Relaxed structures: La0.5Bi0.5ScO3/Ba0.5Sr0.5TiO3 on Ba0.5Sr0.5TiO3(001)

Each layer is strained to the substrate's lattice, and an alloy is one ordered cell. In a superlattice, the layers' middles were held while the interfaces relaxed.

Bulk La0.5Bi0.5ScO3, strained in its (001) plane, started from a⁻a⁻c⁻ tilts (La0.5Bi0.5ScO3), relaxed in r2SCAN:
{"group": "P2/c", "cell": {"a": 5.586, "b": 5.586, "c": 8.239, "beta": 91.06}, "sites": [["Bi", "2e", 0, 0.0116, 0.75], ["La", "2f", 0.5, 0.4991, 0.75], ["O", "2e", 0, 0.4148, 0.75], ["O", "2f", 0.5, 0.0721, 0.75], ["O", "4g", 0.1898, 0.1899, 0.0408], ["O", "4g", 0.3127, 0.3146, 0.4677], ["Sc", "2c", 0, 0.5, 0], ["Sc", "2d", 0.5, 0, 0]]}
